Relaxed crystal structures

Pb(PF6)2 (P-4m2), relaxed in r2SCAN+rVV10:
{"group": "P-4m2", "cell": {"a": 5.403, "c": 7.189}, "sites": [["Pb", "1a", 0, 0, 0], ["P", "2g", 0, 0.5, 0.2695], ["F", "2g", 0, 0.5, 0.0334], ["F", "2g", 0, 0.5, 0.4858], ["F", "8l", 0.2104, 0.2871, 0.2572]]}

PbThF6 (P-6m2), relaxed in r2SCAN+rVV10:
{"group": "P-6m2", "cell": {"a": 4.156, "c": 7.479}, "sites": [["Pb", "1c", "1/3", "2/3", 0], ["Th", "1f", "2/3", "1/3", 0.5], ["F", "1a", 0, 0, 0], ["F", "1b", 0, 0, 0.5], ["F", "2h", "1/3", "2/3", 0.3474], ["F", "2i", "2/3", "1/3", 0.2062]]}

PbBeF4 (I-42m), relaxed in r2SCAN+rVV10:
{"group": "I-42m", "cell": {"a": 5.059, "c": 6.418}, "sites": [["Pb", "2a", 0, 0, 0], ["Be", "2b", 0, 0, 0.5], ["F", "8i", 0.1745, 0.1745, 0.3574]]}

Pb2(PF6)F3 (P321), relaxed in r2SCAN+rVV10:
{"group": "P321", "cell": {"a": 5.298, "c": 7.569}, "sites": [["Pb", "2d", "1/3", "2/3", 0.3123], ["P", "1a", 0, 0, 0], ["F", "3f", 0.3526, 0, 0.5], ["F", "6g", 0.1441, 0.8558, 0.8769]]}

Pb3BeF8 (R3), relaxed in r2SCAN+rVV10:
{"group": "R3", "cell": {"a": 8.233, "c": 9.617}, "sites": [["Be", "3a", 0, 0, 0], ["F", "3a", 0, 0, 0.1642], ["F", "3a", 0, 0, 0.6773], ["F", "9b", 0.2077, 0.1253, 0.9411], ["F", "9b", 0.5995, 0.7687, 0.1064], ["Pb", "9b", 0.6664, 0.8637, 0.3423]]}

PbSbF5 (Imm2), relaxed in r2SCAN+rVV10:
{"group": "Imm2", "cell": {"a": 7.446, "b": 5.629, "c": 5.337}, "sites": [["Sb", "2a", 0, 0, 0], ["F", "2a", 0, 0, 0.3716], ["F", "8e", 0.1839, 0.264, 0.0977], ["Pb", "2b", 0, 0.5, 0.3856]]}

PbMgF4 (Cmc21), relaxed in r2SCAN+rVV10:
{"group": "Cmc2_1", "cell": {"a": 4.007, "b": 14.311, "c": 5.558}, "sites": [["Pb", "4a", 0, 0.3428, 0.45], ["Mg", "4a", 0, 0.0864, 0.4851], ["F", "4a", 0, 0.1727, 0.2106], ["F", "4a", 0, 0.2024, 0.689], ["F", "4a", 0, 0.0284, 0.8053], ["F", "4a", 0, 0.5913, 0.4872]]}

PbBeF4 (I-4), relaxed in r2SCAN+rVV10:
{"group": "I-4", "cell": {"a": 6.004, "c": 3.892}, "sites": [["Be", "2a", 0, 0, 0], ["Pb", "2c", 0, 0.5, 0.25], ["F", "8g", 0.1924, 0.0998, 0.2145]]}

Pb(BF4)2 (P-4), relaxed in r2SCAN+rVV10:
{"group": "P-4", "cell": {"a": 5.832, "c": 4.117}, "sites": [["Pb", "1a", 0, 0, 0], ["B", "2g", 0, 0.5, 0.2738], ["F", "4h", 0.168, 0.401, 0.0748], ["F", "4h", 0.9061, 0.323, 0.463]]}

PbTe2F10 (P-4m2), relaxed in r2SCAN+rVV10:
{"group": "P-4m2", "cell": {"a": 5.657, "c": 6.386}, "sites": [["Pb", "1a", 0, 0, 0], ["Te", "2g", 0, 0.5, 0.356], ["F", "2g", 0, 0.5, 0.0543], ["F", "8l", 0.2335, 0.2491, 0.2852]]}
